Relaxed structures from a DFT study of interstitial C at the coincidence interface of RuAl(110) with Si-terminated 3C-SiC(111)

They can include metastable forms and reference structures, such as a clean host or a free molecule. Learned potentials proposed many of the starting structures, and made any amorphous part.

A slab (Al78C81Ru78Si80, net moment 10.2 μB), relaxed in r2SCAN with the first 66 atoms held:
317
Lattice="-8.9482 8.4365 0 -5.9655 -12.6547 0 0 0 33.66" pbc="T T F"
Si -3.815 -3.89 14.043
Si -0.074 -0.059 14.044
Si -10.504 2.497 14.022
Si -5.266 -9.76 14.102
Si -7.515 -7.658 14.121
Si -4.512 -6.818 14.068
Si -9.772 -5.571 14.098
Si -6.78 -4.674 14.054
Si -11.979 -3.455 14.092
Si -9.026 -2.583 14.074
Si -6.049 -1.75 14.074
Si -3.044 -0.958 14.117
Si -11.249 -0.465 14.066
Si -8.294 0.38 14.081
Si -5.274 1.254 14.079
Si -2.323 2.077 14.072
Si -7.533 3.328 14.097
Si -4.564 4.195 14.066
Si -9.776 5.386 14.07
Si -6.815 6.277 14.053
C -4.012 -8.504 14.644
C -8.513 -4.281 14.636
C -10.742 -2.168 14.622
C -6.299 4.602 14.642
C -7.003 -9.369 14.675
C -9.242 -7.257 14.709
C -3.278 -5.556 14.661
C -11.516 -5.171 14.701
C -5.529 -3.414 14.696
C -2.553 -2.675 14.686
C -7.768 -1.312 14.749
C -4.812 -0.457 14.726
C -10.011 0.809 14.672
C -7.011 1.589 14.706
C -4.04 2.533 14.726
C -9.258 3.713 14.658
C -8.579 6.693 14.696
C -6.235 -6.356 14.803
C -13.73 -3.068 14.751
C -1.851 0.372 14.762
Ru -6.372 -0.106 16.366
Ru -6.388 -4.475 16.504
Ru -9.369 -4.341 16.546
Ru -3.488 -0.151 16.487
Ru -0.463 -0.214 16.475
Ru -9.481 -8.559 16.567
Ru -6.478 -8.618 16.611
Ru -12.351 -4.352 16.628
Ru -3.326 -4.41 16.563
Ru -9.439 -0.077 16.608
Al -11.008 1.851 16.601
Al -7.975 -6.51 16.725
Al -10.937 -6.439 16.668
Al -4.968 -2.362 16.663
Al -13.923 -2.303 16.742
Al -2.024 -2.256 16.685
Al -10.909 -2.214 16.676
Al -7.884 -2.237 16.699
Ru -12.575 -0.149 16.739
Al -7.847 1.945 16.654
Al -4.851 2.02 16.721
Ru -6.439 4.141 16.685
Al -7.944 6.161 16.658
Al -7.885 -10.7 16.758
Al -4.991 -6.472 16.762
Ru -9.382 3.953 16.754
C -13.775 -2.982 5.739
Si -7.559 -7.611 6.496
Si -4.599 -6.778 6.492
Si -9.803 -5.494 6.501
Si -6.818 -4.667 6.517
Si -3.837 -3.818 6.497
Si -9.056 -2.56 6.497
Si -6.068 -1.709 6.503
Si -3.087 -0.872 6.493
Si -11.277 -0.429 6.483
Si -8.303 0.399 6.497
Si -5.323 1.242 6.506
Si -2.36 2.087 6.487
Si -10.541 2.513 6.491
Si -7.562 3.346 6.498
Si -4.575 4.193 6.507
Si -9.806 5.472 6.494
Si -6.814 6.287 6.489
Si -5.308 -9.792 6.624
Si -12.119 -3.377 6.63
Si -0.053 0.029 6.631
C -7.046 -9.331 7.09
C -4.076 -8.493 7.086
C -9.297 -7.194 7.117
C -6.318 -6.364 7.131
C -3.336 -5.525 7.097
C -11.563 -5.074 7.096
C -8.555 -4.246 7.128
C -5.568 -3.405 7.118
C -2.583 -2.558 7.119
C -10.819 -2.14 7.088
C -7.81 -1.297 7.117
C -4.812 -0.448 7.123
C -1.813 0.404 7.092
C -10.037 0.819 7.114
C -7.056 1.657 7.119
C -4.072 2.502 7.129
C -9.293 3.78 7.107
C -6.309 4.607 7.115
C -8.537 6.743 7.096
C -13.776 -2.976 7.425
Si -7.051 -9.317 9.036
Si -4.069 -8.48 9.031
Si -9.29 -7.2 9.025
Si -6.31 -6.365 9.032
Si -3.328 -5.522 9.004
Si -11.536 -5.091 9.038
Si -8.543 -4.252 9.033
Si -5.561 -3.41 9.02
Si -2.583 -2.568 9.02
Si -10.786 -2.143 9.036
Si -7.795 -1.299 9.021
Si -4.815 -0.456 9.026
Si -1.831 0.391 9.038
Si -10.034 0.81 9.014
Si -7.051 1.653 9.02
Si -4.067 2.499 9.031
Si -9.293 3.76 9.011
Si -6.307 4.603 9.018
Si -8.545 6.715 9.038
Si -13.767 -2.984 9.219
C -8.779 -8.894 9.646
C -5.801 -8.064 9.648
C -11.029 -6.783 9.635
C -5.057 -5.106 9.633
C -2.079 -4.263 9.627
C -7.291 -2.992 9.646
C -4.313 -2.147 9.647
C -1.334 -1.305 9.646
C -9.53 -0.887 9.628
C -6.545 -0.038 9.647
C -3.561 0.802 9.649
C -11.773 1.221 9.622
C -8.785 2.067 9.633
C -5.801 2.913 9.64
C -8.043 5.018 9.634
C -6.571 -11.001 9.699
C -8.043 -5.947 9.654
C -13.264 -4.696 9.695
C -10.281 -3.836 9.651
C -12.501 -1.718 9.696
Si -11.027 -6.792 11.545
Si -5.05 -5.112 11.53
Si -2.076 -4.269 11.527
Si -7.286 -2.996 11.546
Si -4.311 -2.156 11.548
Si -9.523 -0.886 11.538
Si -11.764 1.212 11.531
Si -8.777 2.057 11.536
Si -5.797 2.917 11.542
Si -8.043 5.002 11.545
Si -6.56 -10.999 11.584
Si -8.779 -8.888 11.561
Si -5.79 -8.068 11.564
Si -8.034 -5.954 11.558
Si -13.258 -4.697 11.577
Si -10.273 -3.842 11.567
Si -12.491 -1.725 11.586
Si -1.334 -1.319 11.556
Si -6.543 -0.035 11.553
Si -3.562 0.8 11.561
C -3.81 -3.85 12.142
C -10.515 2.472 12.129
C -4.549 4.178 12.148
C -5.284 -9.769 12.184
C -7.514 -7.635 12.192
C -4.548 -6.799 12.159
C -9.774 -5.543 12.178
C -6.777 -4.696 12.156
C -12.012 -3.436 12.181
C -9.009 -2.576 12.162
C -6.039 -1.73 12.173
C -3.068 -0.898 12.196
C -11.243 -0.465 12.155
C -0.094 -0.047 12.168
C -8.275 0.367 12.162
C -5.287 1.229 12.172
C -2.323 2.063 12.184
C -7.528 3.307 12.165
C -9.775 5.424 12.154
C -6.805 6.268 12.163
Ru -6.448 -10.724 18.744
Al -7.958 -8.585 18.705
Ru -12.399 -6.479 18.74
Ru -3.459 -6.507 18.74
Ru -9.441 -6.446 18.728
Al -13.895 -4.379 18.742
Al -7.914 -4.361 18.677
Al -4.936 -4.38 18.679
Ru -9.409 -2.262 18.696
Ru -6.423 -2.259 18.671
Ru -12.41 -2.237 18.726
Ru -3.475 -2.24 18.698
Al -10.872 -0.157 18.744
Al -4.963 -0.156 18.696
Al -1.944 -0.175 18.728
Al -7.914 -0.148 18.703
Ru -3.438 1.925 18.742
Ru -9.437 1.998 18.667
Ru -6.419 1.951 18.695
Al -4.901 4.067 18.749
Ru -9.423 6.145 18.678
Al -5.022 -8.596 18.825
Ru -6.464 -6.479 18.766
Al -10.94 -4.348 18.76
Al -10.989 4.076 18.791
Al -7.885 4.071 18.832
Ru -9.411 -8.594 20.84
Al -10.913 -6.478 20.849
Ru -9.416 -4.362 20.834
Ru -6.441 -4.365 20.813
Ru -3.487 -4.373 20.842
Al -13.901 -2.264 20.848
Al -10.908 -2.257 20.829
Al -7.924 -2.257 20.816
Al -4.957 -2.258 20.826
Al -1.97 -2.27 20.822
Ru -6.441 -0.152 20.814
Ru -3.461 -0.164 20.834
Ru -0.472 -0.17 20.834
Ru -9.412 -0.144 20.825
Al -4.944 1.948 20.841
Al -10.909 1.958 20.832
Al -7.937 1.96 20.814
Ru -9.433 4.062 20.849
Al -7.931 6.162 20.834
Al -7.93 -10.72 20.86
Ru -6.475 -8.599 20.869
Al -7.951 -6.473 20.854
Al -4.955 -6.49 20.856
Ru -12.412 -4.376 20.852
Ru -12.402 -0.151 20.855
Ru -6.417 4.056 20.859
Al -10.909 -4.374 22.946
Al -7.928 -4.374 22.941
Al -4.963 -4.379 22.948
Ru -9.42 -2.264 22.947
Ru -6.444 -2.265 22.948
Ru -3.462 -2.271 22.949
Al -10.908 -0.157 22.942
Al -7.929 -0.156 22.937
Al -4.953 -0.16 22.939
Al -1.969 -0.163 22.944
Al -10.922 4.058 22.945
Al -7.931 4.06 22.945
Ru -6.44 -10.708 22.965
Al -7.944 -8.597 22.972
Al -4.954 -8.595 22.952
Ru -12.408 -6.485 22.959
Ru -9.426 -6.482 22.964
Ru -6.448 -6.487 22.961
Ru -3.457 -6.486 22.958
Al -13.904 -4.38 22.952
Ru -12.405 -2.267 22.954
Ru -6.442 1.95 22.951
Ru -3.461 1.947 22.96
Ru -9.422 1.952 22.95
Al -4.939 4.061 22.958
Ru -9.428 6.164 22.951
Ru -12.406 -4.378 25.044
Ru -9.422 -4.378 25.044
Ru -6.444 -4.378 25.046
Ru -3.46 -4.379 25.042
Ru -12.406 -0.16 25.044
Ru -9.424 -0.162 25.039
Ru -6.443 -0.162 25.041
Ru -3.462 -0.163 25.043
Ru -0.48 -0.162 25.046
Ru -9.424 4.057 25.043
Ru -6.444 4.058 25.045
Al -7.936 -10.706 25.064
Ru -9.428 -8.598 25.058
Ru -6.441 -8.599 25.054
Al -10.916 -6.487 25.064
Al -7.934 -6.488 25.066
Al -4.953 -6.487 25.059
Al -13.897 -2.271 25.062
Al -10.912 -2.27 25.055
Al -7.933 -2.269 25.054
Al -4.953 -2.271 25.053
Al -1.971 -2.27 25.054
Al -10.914 1.949 25.056
Al -7.932 1.948 25.055
Al -4.953 1.947 25.059
Al -7.936 6.168 25.059
Al -7.933 -8.598 27.14
Al -4.947 -8.599 27.135
Al -13.899 -4.38 27.129
Al -10.915 -4.382 27.129
Al -7.934 -4.383 27.133
Al -4.95 -4.382 27.129
Al -10.913 -0.164 27.127
Al -7.935 -0.165 27.125
Al -4.954 -0.163 27.129
Al -1.971 -0.162 27.13
Ru -9.424 1.947 27.149
Al -10.917 4.057 27.126
Al -7.935 4.056 27.128
Al -4.956 4.054 27.136
Ru -6.441 -10.707 27.157
Ru -12.411 -6.491 27.155
Ru -9.428 -6.491 27.16
Ru -6.441 -6.489 27.158
Ru -3.457 -6.492 27.15
Ru -12.405 -2.273 27.152
Ru -9.423 -2.274 27.152
Ru -6.443 -2.274 27.151
Ru -3.463 -2.272 27.15
Ru -6.446 1.942 27.152
Ru -3.461 1.945 27.157
Ru -9.428 6.166 27.151

A slab (Al78C81Ru78Si80, net moment 8.2 μB), relaxed in r2SCAN with the first 66 atoms held:
317
Lattice="-8.9482 8.4365 0 -5.9655 -12.6547 0 0 0 33.66" pbc="T T F"
Si -3.815 -3.89 14.043
Si -0.074 -0.059 14.044
Si -10.504 2.497 14.022
Si -5.266 -9.76 14.102
Si -7.515 -7.658 14.121
Si -4.512 -6.818 14.068
Si -9.772 -5.571 14.098
Si -6.78 -4.674 14.054
Si -11.979 -3.455 14.092
Si -9.026 -2.583 14.074
Si -6.049 -1.75 14.074
Si -3.044 -0.958 14.117
Si -11.249 -0.465 14.066
Si -8.294 0.38 14.081
Si -5.274 1.254 14.079
Si -2.323 2.077 14.072
Si -7.533 3.328 14.097
Si -4.564 4.195 14.066
Si -9.776 5.386 14.07
Si -6.815 6.277 14.053
C -4.012 -8.504 14.644
C -8.513 -4.281 14.636
C -10.742 -2.168 14.622
C -6.299 4.602 14.642
C -7.003 -9.369 14.675
C -9.242 -7.257 14.709
C -3.278 -5.556 14.661
C -11.516 -5.171 14.701
C -5.529 -3.414 14.696
C -2.553 -2.675 14.686
C -7.768 -1.312 14.749
C -4.812 -0.457 14.726
C -10.011 0.809 14.672
C -7.011 1.589 14.706
C -4.04 2.533 14.726
C -9.258 3.713 14.658
C -8.579 6.693 14.696
C -6.235 -6.356 14.803
C -13.73 -3.068 14.751
C -1.851 0.372 14.762
Ru -6.372 -0.106 16.366
Ru -6.388 -4.475 16.504
Ru -9.369 -4.341 16.546
Ru -3.488 -0.151 16.487
Ru -0.463 -0.214 16.475
Ru -9.481 -8.559 16.567
Ru -6.478 -8.618 16.611
Ru -12.351 -4.352 16.628
Ru -3.326 -4.41 16.563
Ru -9.439 -0.077 16.608
Al -11.008 1.851 16.601
Al -7.975 -6.51 16.725
Al -10.937 -6.439 16.668
Al -4.968 -2.362 16.663
Al -13.923 -2.303 16.742
Al -2.024 -2.256 16.685
Al -10.909 -2.214 16.676
Al -7.884 -2.237 16.699
Ru -12.575 -0.149 16.739
Al -7.847 1.945 16.654
Al -4.851 2.02 16.721
Ru -6.439 4.141 16.685
Al -7.944 6.161 16.658
Al -7.885 -10.7 16.758
Al -4.991 -6.472 16.762
Ru -9.382 3.953 16.754
C -9.572 -0.867 5.37
Si -5.319 -9.714 6.468
Si -7.562 -7.608 6.497
Si -4.583 -6.781 6.466
Si -9.79 -5.489 6.479
Si -6.813 -4.641 6.479
Si -3.847 -3.789 6.497
Si -9.1 -2.342 6.492
Si -3.097 -0.857 6.515
Si -11.078 -0.5 6.474
Si -0.13 -0.038 6.508
Si -8.456 0.224 6.486
Si -5.332 1.226 6.479
Si -2.343 2.082 6.5
Si -7.559 3.325 6.469
Si -4.574 4.197 6.5
Si -9.815 5.478 6.502
Si -6.841 6.281 6.5
Si -6.079 -1.697 6.567
Si -12.043 -3.399 6.893
Si -10.55 2.507 6.885
C -8.571 -4.165 7.005
C -12.944 -0.048 6.995
C -7.12 1.59 6.998
C -7.05 -9.305 7.105
C -9.296 -7.182 7.112
C -6.309 -6.348 7.105
C -3.343 -5.503 7.087
C -11.54 -5.111 7.099
C -5.564 -3.402 7.13
C -13.789 -2.983 7.097
C -2.588 -2.554 7.126
C -4.815 -0.443 7.141
C -1.841 0.394 7.134
C -4.081 2.5 7.111
C -9.291 3.776 7.093
C -6.32 4.594 7.105
C -8.558 6.715 7.131
C -10.818 -2.174 7.266
C -7.752 -1.308 7.265
C -10.056 0.854 7.265
Si -7.052 -9.307 9.009
Si -4.049 -8.479 8.974
Si -9.287 -7.2 9.013
Si -6.308 -6.363 9.005
Si -3.336 -5.522 9.048
Si -8.544 -4.227 8.981
Si -5.562 -3.405 9.028
Si -2.586 -2.56 9.029
Si -4.814 -0.448 9.038
Si -1.84 0.389 9.034
Si -7.066 1.627 8.972
Si -4.068 2.497 9.015
Si -6.309 4.593 9.008
Si -8.555 6.712 9.033
Si -11.524 -5.104 9.06
Si -13.777 -2.977 9.06
Si -10.782 -2.147 9.121
Si -7.775 -1.303 9.093
Si -10.037 0.807 9.116
Si -9.283 3.759 9.052
C -6.557 -11.001 9.645
C -8.781 -8.893 9.64
C -5.787 -8.059 9.616
C -11.029 -6.797 9.636
C -8.043 -5.931 9.618
C -5.061 -5.104 9.634
C -13.269 -4.679 9.646
C -2.077 -4.26 9.637
C -5.815 2.897 9.608
C -8.039 5.018 9.64
C -10.269 -3.85 9.674
C -7.288 -3.006 9.668
C -4.313 -2.145 9.654
C -12.525 -1.723 9.665
C -1.337 -1.305 9.656
C -9.521 -0.889 9.696
C -6.538 -0.028 9.674
C -3.563 0.808 9.661
C -11.785 1.221 9.654
C -8.773 2.069 9.658
Si -5.787 -8.067 11.544
Si -11.027 -6.798 11.546
Si -8.034 -5.951 11.54
Si -5.052 -5.114 11.536
Si -2.075 -4.267 11.541
Si -5.8 2.91 11.528
Si -6.547 -11 11.552
Si -8.778 -8.89 11.55
Si -13.263 -4.682 11.55
Si -10.265 -3.852 11.578
Si -7.286 -3.005 11.557
Si -4.312 -2.154 11.553
Si -12.512 -1.73 11.567
Si -1.335 -1.317 11.558
Si -9.522 -0.888 11.577
Si -6.538 -0.026 11.566
Si -3.56 0.804 11.562
Si -11.776 1.208 11.55
Si -8.765 2.06 11.555
Si -8.041 5.004 11.551
C -3.812 -3.85 12.144
C -10.515 2.47 12.132
C -4.552 4.172 12.141
C -5.289 -9.766 12.178
C -7.513 -7.633 12.175
C -4.554 -6.798 12.165
C -9.772 -5.551 12.181
C -6.777 -4.701 12.16
C -12.013 -3.435 12.171
C -9.006 -2.583 12.177
C -6.041 -1.73 12.175
C -3.068 -0.896 12.199
C -11.256 -0.473 12.156
C -0.092 -0.044 12.159
C -8.271 0.37 12.179
C -5.283 1.234 12.18
C -2.312 2.063 12.173
C -7.522 3.311 12.171
C -9.774 5.425 12.158
C -6.806 6.279 12.151
Ru -6.447 -10.726 18.744
Al -7.957 -8.586 18.705
Ru -12.399 -6.481 18.741
Ru -3.459 -6.508 18.741
Ru -9.441 -6.448 18.728
Al -13.895 -4.38 18.741
Al -7.914 -4.362 18.678
Al -4.936 -4.382 18.679
Ru -9.408 -2.264 18.696
Ru -6.423 -2.261 18.671
Ru -12.41 -2.239 18.727
Ru -3.474 -2.242 18.698
Al -10.872 -0.159 18.744
Al -4.962 -0.157 18.696
Al -1.944 -0.176 18.728
Al -7.914 -0.15 18.703
Ru -6.419 1.95 18.695
Ru -3.437 1.924 18.742
Ru -9.437 1.995 18.669
Al -4.901 4.066 18.748
Ru -9.422 6.144 18.678
Al -5.021 -8.598 18.825
Ru -6.463 -6.48 18.766
Al -10.94 -4.349 18.76
Al -10.987 4.074 18.791
Al -7.886 4.068 18.831
Ru -9.41 -8.596 20.84
Al -10.912 -6.481 20.849
Ru -9.415 -4.364 20.834
Ru -6.439 -4.368 20.813
Ru -3.485 -4.376 20.842
Al -13.9 -2.266 20.849
Al -10.907 -2.26 20.83
Al -7.923 -2.259 20.816
Al -4.956 -2.261 20.826
Al -1.969 -2.273 20.822
Ru -6.439 -0.155 20.814
Ru -3.459 -0.167 20.834
Ru -0.471 -0.172 20.834
Ru -9.411 -0.146 20.825
Al -4.944 1.946 20.841
Al -10.907 1.955 20.832
Al -7.935 1.958 20.815
Ru -9.432 4.06 20.849
Al -7.931 6.159 20.834
Al -7.929 -10.723 20.86
Ru -6.474 -8.601 20.869
Al -7.95 -6.475 20.854
Al -4.954 -6.492 20.856
Ru -12.411 -4.378 20.852
Ru -12.401 -0.153 20.855
Ru -6.416 4.054 20.859
Al -10.908 -4.375 22.946
Al -7.927 -4.375 22.94
Al -4.962 -4.38 22.948
Ru -9.419 -2.265 22.947
Ru -6.443 -2.266 22.948
Ru -3.461 -2.272 22.948
Al -10.907 -0.158 22.942
Al -7.928 -0.157 22.937
Al -4.952 -0.161 22.939
Al -1.968 -0.164 22.944
Al -10.921 4.057 22.945
Al -7.93 4.058 22.945
Ru -6.439 -10.709 22.966
Al -7.942 -8.598 22.972
Al -4.953 -8.596 22.952
Ru -12.406 -6.486 22.959
Ru -9.425 -6.483 22.964
Ru -6.446 -6.488 22.961
Ru -3.456 -6.487 22.958
Al -13.902 -4.381 22.953
Ru -12.403 -2.268 22.955
Ru -6.441 1.949 22.951
Ru -3.46 1.946 22.961
Ru -9.42 1.951 22.951
Al -4.938 4.06 22.957
Ru -9.426 6.163 22.951
Ru -12.404 -4.379 25.044
Ru -9.42 -4.379 25.044
Ru -6.442 -4.379 25.046
Ru -3.458 -4.38 25.041
Ru -12.405 -0.161 25.044
Ru -9.422 -0.163 25.039
Ru -6.441 -0.163 25.041
Ru -3.46 -0.164 25.043
Ru -0.478 -0.163 25.046
Ru -9.423 4.056 25.043
Ru -6.442 4.058 25.045
Al -7.934 -10.708 25.064
Ru -9.426 -8.599 25.058
Ru -6.44 -8.6 25.054
Al -10.915 -6.488 25.065
Al -7.933 -6.489 25.066
Al -4.952 -6.489 25.06
Al -13.896 -2.272 25.063
Al -10.911 -2.271 25.056
Al -7.931 -2.27 25.054
Al -4.951 -2.272 25.053
Al -1.969 -2.271 25.055
Al -10.912 1.948 25.057
Al -7.93 1.947 25.055
Al -4.952 1.946 25.06
Al -7.934 6.167 25.059
Al -7.932 -8.598 27.139
Al -4.946 -8.599 27.133
Al -13.897 -4.379 27.128
Al -10.914 -4.382 27.128
Al -7.932 -4.383 27.132
Al -4.948 -4.382 27.128
Al -10.911 -0.164 27.126
Al -7.933 -0.165 27.125
Al -4.952 -0.163 27.128
Al -1.969 -0.161 27.129
Ru -9.422 1.947 27.149
Al -10.915 4.057 27.125
Al -7.934 4.056 27.128
Al -4.954 4.054 27.136
Ru -6.439 -10.707 27.158
Ru -12.409 -6.49 27.155
Ru -9.426 -6.491 27.16
Ru -6.439 -6.489 27.159
Ru -3.455 -6.491 27.151
Ru -12.403 -2.272 27.153
Ru -9.421 -2.273 27.152
Ru -6.441 -2.273 27.152
Ru -3.461 -2.271 27.151
Ru -6.444 1.943 27.153
Ru -3.459 1.946 27.158
Ru -9.426 6.167 27.151
